Relaxed point defects in Mg3Te2Se (Cc)

Each is one defect in a periodic cell, named by the atoms that it adds and removes. Nearby atoms may have rearranged, and its site needn't be the most stable one. Unless it was free, the lattice is the bulk crystal's, which may come from another functional.

One interstitial Ga atom (GaMg24Se8Te16, charge -1), relaxed in r2SCAN+rVV10:
49
Lattice="-6.3751 6.6507 7.2232 -6.3751 -6.6507 7.2232 8.9692 -6.6507 7.2311" pbc="T T T"
Mg -1.289 -1.257 3.462
Mg 2.502 -3.443 3.773
Se -2.774 0.603 4.255
Te -2.495 -3.45 4.65
Te 1.268 -1.08 4.607
Mg -2.516 0.955 6.847
Mg -6.274 -5.731 7.248
Mg 1.367 -5.409 7.194
Mg -6.325 3.359 7.309
Mg -2.58 -3.176 7.409
Mg 1.482 -0.977 7.38
Mg -6.156 -1.166 7.529
Te 3.966 -5.439 8.089
Te -3.661 -5.601 8.245
Te 0.064 -3.2 8.221
Se -3.69 -0.991 8.208
Te -3.755 3.256 8.25
Se 0.35 -7.224 8.631
Mg 3.79 -5.747 10.811
Mg -3.782 -0.953 10.818
Mg -3.686 -5.467 11.022
Mg -0.02 -3.451 10.985
Mg -7.505 0.951 11.015
Mg 0 -7.513 11.108
Mg -7.833 -3.838 11.125
Mg 0.216 1.175 11.054
Te 2.63 -3.399 11.774
Te -8.941 -1.232 11.844
Te -1.192 -1.084 11.842
Se -5.062 1.067 11.839
Te -1.238 -9.877 11.867
Te -5.038 -3.209 11.855
Te 2.573 -7.907 12.013
Se -1.282 -5.477 11.976
Ga -7.606 -3.402 13.734
Mg -1.14 -9.731 14.639
Mg -1.304 -5.547 14.555
Mg -1.025 -1.086 14.608
Mg -5.235 -2.795 14.766
Mg -8.341 -1.104 14.762
Se 1.438 -1.166 15.349
Se -2.46 -7.664 15.469
Te 1.338 -5.568 15.476
Te -6.25 -5.439 15.532
Te -2.527 -3.243 15.507
Te 1.452 -10.115 15.562
Mg -2.534 -7.699 18.067
Mg -2.538 -3.526 18.258
Se -3.726 -5.652 19.112

One interstitial Ga atom (GaMg24Se8Te16, atomic moments summing to 0.4 μB), relaxed in r2SCAN+rVV10:
49
Lattice="-6.3751 6.6507 7.2232 -6.3751 -6.6507 7.2232 8.9692 -6.6507 7.2311" pbc="T T T"
Mg -1.278 -1.03 3.649
Mg 2.565 -3.409 3.707
Te 1.335 -1.093 4.622
Se -2.488 1.034 4.608
Te -2.459 -3.336 4.652
Mg 1.285 -5.501 7.127
Mg -2.567 1.029 7.198
Mg -6.373 -5.755 7.354
Mg -2.547 -3.134 7.412
Mg -6.198 -1.149 7.418
Mg 1.469 -1.033 7.388
Mg -6.403 3.456 7.366
Te 3.868 -5.536 8.207
Se -3.758 -1.013 8.23
Te 0.026 1.18 8.211
Te -3.76 3.35 8.171
Te -3.783 -5.458 8.283
Te 0.083 -3.271 8.253
Mg 0.016 -7.55 10.678
Mg -3.77 -0.934 10.815
Mg 4.058 -5.6 10.972
Mg -3.612 -5.514 11.037
Mg -7.624 -3.525 10.968
Mg 0.009 -3.473 11.009
Mg -7.432 1.089 10.973
Mg 0.352 1.034 11.09
Te -1.201 -9.913 11.84
Te 2.64 -3.383 11.836
Te -4.999 -3.233 11.816
Te -8.835 -1.165 11.753
Se -4.991 1.12 11.773
Te 2.675 -7.823 11.875
Se -1.178 -5.596 11.854
Te -1.191 -1.123 11.866
Mg -1.23 -5.693 14.45
Mg -8.838 -1.002 14.498
Mg -1.279 -9.833 14.608
Mg -5.175 -2.991 14.556
Mg -1.089 -1.134 14.642
Se -6.426 -0.809 15.263
Te 1.356 -10.062 15.433
Te 1.366 -5.549 15.442
Se -2.477 -7.714 15.46
Te -2.466 -3.405 15.471
Se 1.329 -1.128 15.524
Ga -5.042 -3.269 17.306
Mg -2.466 -7.789 18.05
Mg -2.494 -3.693 18.34
Se -3.601 -5.862 19.268

One interstitial Ga atom (GaMg24Se8Te16, charge +2, atomic moments summing to 0.6 μB), loosely relaxed in r2SCAN+rVV10:
49
Lattice="-6.3751 6.6507 7.2232 -6.3751 -6.6507 7.2232 8.9692 -6.6507 7.2311" pbc="T T T"
Mg -1.399 -1.085 3.631
Te 1.337 -1.072 4.539
Te -2.516 -3.36 4.635
Se -2.493 1.052 4.607
Mg 1.314 -5.72 7.224
Mg -2.551 0.953 7.204
Mg 5.074 -3.265 7.395
Mg -2.534 -3.131 7.39
Mg -6.165 -1.129 7.38
Mg 1.473 -1.137 7.384
Mg -6.395 3.422 7.38
Te 0.086 -3.415 8.186
Se -3.76 -1.073 8.235
Te 0.039 1.079 8.174
Te -3.778 3.218 8.238
Te 3.894 -5.589 8.261
Te -3.822 -5.542 8.258
Ga -6.034 -5.41 9.959
Mg 0.119 -7.701 10.81
Mg -3.766 -0.968 10.799
Mg 0.116 1.094 10.935
Mg 4.011 -5.567 11.023
Mg 0.109 -3.451 10.959
Mg -7.401 1.108 11
Mg -3.791 3.123 10.986
Mg -3.326 -5.575 11.126
Mg -7.854 -3.342 11.113
Te -5.033 -3.361 11.767
Te -1.202 -1.167 11.829
Te -1.18 -9.93 11.86
Te 2.679 -7.843 11.859
Se -0.971 -5.614 11.875
Te 2.704 -3.27 11.854
Te -8.946 -1.006 11.91
Se -4.999 1.023 11.862
Mg 2.535 -12.409 14.18
Mg -1.192 -5.716 14.462
Mg -5.104 -3.24 14.631
Mg -1.064 -1.128 14.593
Mg -8.739 -1.229 14.669
Se -2.452 -7.757 15.404
Te -2.446 -3.406 15.369
Se -6.303 -1.106 15.438
Te 1.422 -10.12 15.493
Te 1.38 -5.581 15.483
Se 1.402 -1.056 15.469
Mg -2.534 -7.652 17.979
Mg -2.524 -3.499 18.126
Se -3.788 -5.603 18.906

One interstitial Ga atom (GaMg48Se16Te32, charge +3), loosely relaxed in r2SCAN+rVV10:
97
Lattice="5.0781 0 -14.4503 -15.3443 0 -0.0079 -7.6722 13.3014 -0.0039" pbc="T T T"
Mg -9.965 5.252 -14.377
Mg -2.938 10.123 -14.38
Mg -14.081 12.354 -14.444
Mg 1.15 3.401 -14.301
Mg -6.464 3.474 -14.305
Mg -2.464 5.45 -14.297
Mg -6.28 12.18 -14.319
Te -11.567 7.845 -13.471
Te -15.28 9.884 -13.458
Te -0.058 1.05 -13.418
Te -7.752 1.172 -13.422
Te -3.865 3.199 -13.404
Te -11.568 3.265 -13.414
Se -0.033 5.524 -13.425
Se -7.651 5.602 -13.425
Te -3.811 7.72 -13.419
Te -7.597 9.889 -13.439
Se -11.643 12.037 -13.351
Se -3.856 12.268 -13.422
Ga -12.82 9.966 -12.534
Mg -7.686 5.632 -10.821
Mg -0.071 5.615 -10.833
Mg -3.899 12.315 -10.818
Mg -7.55 1.138 -10.652
Mg -7.69 9.796 -10.667
Mg -11.46 12.448 -10.686
Mg 0.142 1.1 -10.64
Mg -11.563 3.138 -10.638
Mg -3.887 3.18 -10.627
Mg -11.273 7.577 -10.597
Mg -3.739 7.743 -10.635
Mg -15.574 9.793 -10.564
Te -12.75 9.963 -9.911
Se 2.565 1.04 -9.805
Se -5.129 1.078 -9.788
Te -1.259 3.338 -9.821
Te -8.94 3.376 -9.829
Te -12.818 5.485 -9.839
Te -5.114 5.507 -9.809
Se -1.294 7.641 -9.809
Se -8.886 7.686 -9.814
Te -5.079 10.02 -9.824
Te -8.905 12.138 -9.819
Te -16.625 12.193 -9.846
Mg -12.842 0.975 -7.214
Mg -5.146 1.014 -7.189
Mg -16.707 7.595 -7.213
Mg -8.968 7.577 -7.211
Mg -9.009 3.463 -7.059
Mg -1.336 3.458 -7.054
Mg -12.632 5.491 -7.059
Mg -5.179 10.125 -7.055
Mg -16.524 12.185 -7.061
Mg -4.992 5.519 -7.035
Mg -8.802 12.204 -7.042
Mg -12.863 10.13 -6.722
Te -14.076 7.736 -6.271
Te -17.882 9.91 -6.258
Te -10.189 9.909 -6.27
Te -10.238 1.121 -6.242
Te -2.554 1.113 -6.218
Te -14.056 3.271 -6.222
Te -6.389 3.272 -6.206
Se -10.216 5.572 -6.211
Se -2.555 5.558 -6.206
Te -6.386 7.77 -6.224
Se -6.381 12.236 -6.205
Se -14.078 12.276 -6.227
Mg -10.268 5.645 -3.625
Mg -2.63 5.613 -3.634
Mg -14.083 12.347 -3.629
Mg -6.443 12.36 -3.631
Mg -10.12 1.14 -3.487
Mg -2.424 1.096 -3.454
Mg -14.142 3.19 -3.465
Mg -6.458 3.157 -3.45
Mg -13.886 7.747 -3.487
Mg -6.282 7.71 -3.472
Mg -17.959 9.796 -3.508
Mg -10.242 9.809 -3.483
Se -3.829 7.685 -2.655
Te -15.31 10.019 -2.708
Te -19.165 12.161 -2.686
Se -7.69 1.033 -2.607
Se 0.006 1.076 -2.593
Te -3.829 3.337 -2.6
Te -11.512 3.375 -2.607
Te -7.681 5.494 -2.598
Te -15.365 5.565 -2.613
Se -11.463 7.707 -2.628
Te -7.599 10.023 -2.618
Te -11.488 12.143 -2.633
Mg -7.659 1.045 -0.067
Mg -19.292 7.447 -0.149
Mg -15.413 1 -0.031
Mg -11.482 7.603 -0.05
Mg -15.174 10.123 -0.008

One interstitial Ga atom (GaMg48Se16Te32, charge +1), relaxed in r2SCAN+rVV10:
97
Lattice="5.0781 0 -14.4503 -15.3443 0 -0.0079 -7.6722 13.3014 -0.0039" pbc="T T T"
Mg -6.428 3.523 -14.317
Mg 1.185 3.478 -14.32
Mg -2.423 5.535 -14.306
Mg -10.075 5.587 -14.33
Mg -10.277 10.133 -14.313
Mg -2.609 10.105 -14.316
Mg -13.913 12.136 -14.31
Mg -6.279 12.181 -14.314
Te -7.671 1.13 -13.456
Te 0.011 1.125 -13.456
Te -11.481 3.304 -13.483
Te -3.813 3.264 -13.465
Se -7.655 5.604 -13.459
Se 0.015 5.6 -13.456
Te -11.505 7.787 -13.465
Te -3.829 7.769 -13.459
Te -15.327 9.918 -13.461
Te -7.646 9.919 -13.463
Se -3.82 12.239 -13.467
Se -11.49 12.251 -13.461
Ga -10.041 1.167 -11.705
Mg -7.683 5.693 -10.877
Mg -0.053 5.702 -10.869
Mg -11.48 12.299 -10.872
Mg -3.946 12.252 -10.81
Mg 0.123 1.119 -10.684
Mg -3.83 3.207 -10.698
Mg -3.686 7.739 -10.692
Mg -11.345 7.81 -10.7
Mg -15.363 9.802 -10.699
Mg -7.726 9.802 -10.697
Mg -7.319 1.086 -10.585
Mg -11.686 3.293 -10.637
Te -8.918 3.355 -9.877
Se -4.945 1.059 -9.796
Se 2.559 1.073 -9.815
Te -1.215 3.4 -9.845
Te -5.107 5.512 -9.844
Te -12.81 5.631 -9.822
Se -8.925 7.69 -9.833
Se -1.262 7.725 -9.828
Te -5.099 9.97 -9.824
Te -12.745 10.05 -9.846
Te -16.581 12.174 -9.835
Te -8.904 12.161 -9.848
Mg -12.815 0.977 -7.222
Mg -5.101 0.973 -7.199
Mg -16.641 7.632 -7.238
Mg -8.965 7.628 -7.234
Mg -8.988 3.46 -7.054
Mg -1.305 3.493 -7.075
Mg -4.954 5.533 -7.066
Mg -12.813 10.131 -7.072
Mg -5.149 10.104 -7.052
Mg -8.785 12.17 -7.075
Mg -12.628 5.567 -7.046
Mg -16.455 12.184 -7.032
Te -2.499 1.126 -6.253
Te -14.009 3.29 -6.261
Te -10.208 1.118 -6.237
Te -6.351 3.266 -6.247
Se -10.186 5.582 -6.232
Se -2.521 5.596 -6.223
Te -14.044 7.795 -6.23
Te -6.37 7.758 -6.225
Te -17.857 9.927 -6.237
Te -10.182 9.92 -6.236
Se -14.018 12.246 -6.221
Se -6.35 12.228 -6.238
Mg -6.391 12.303 -3.656
Mg -10.235 5.676 -3.632
Mg -2.57 5.688 -3.631
Mg -14.07 12.329 -3.626
Mg -10.054 1.121 -3.461
Mg -2.418 1.121 -3.495
Mg -14.076 3.211 -3.502
Mg -6.418 3.183 -3.47
Mg -13.896 7.782 -3.46
Mg -6.226 7.767 -3.454
Mg -17.924 9.836 -3.464
Mg -10.252 9.827 -3.467
Se 0.046 1.073 -2.715
Se -7.62 1.068 -2.62
Te -11.454 3.376 -2.622
Te -3.779 3.385 -2.628
Te -15.309 5.539 -2.637
Te -7.638 5.528 -2.624
Se -11.459 7.711 -2.62
Se -3.79 7.722 -2.613
Te -15.291 10.04 -2.625
Te -7.616 10.033 -2.626
Te -19.147 12.194 -2.619
Te -11.465 12.184 -2.628
Mg -15.407 0.969 -0.202
Mg -7.665 0.979 -0.032
Mg -19.18 7.631 -0.035
Mg -11.5 7.637 -0.032
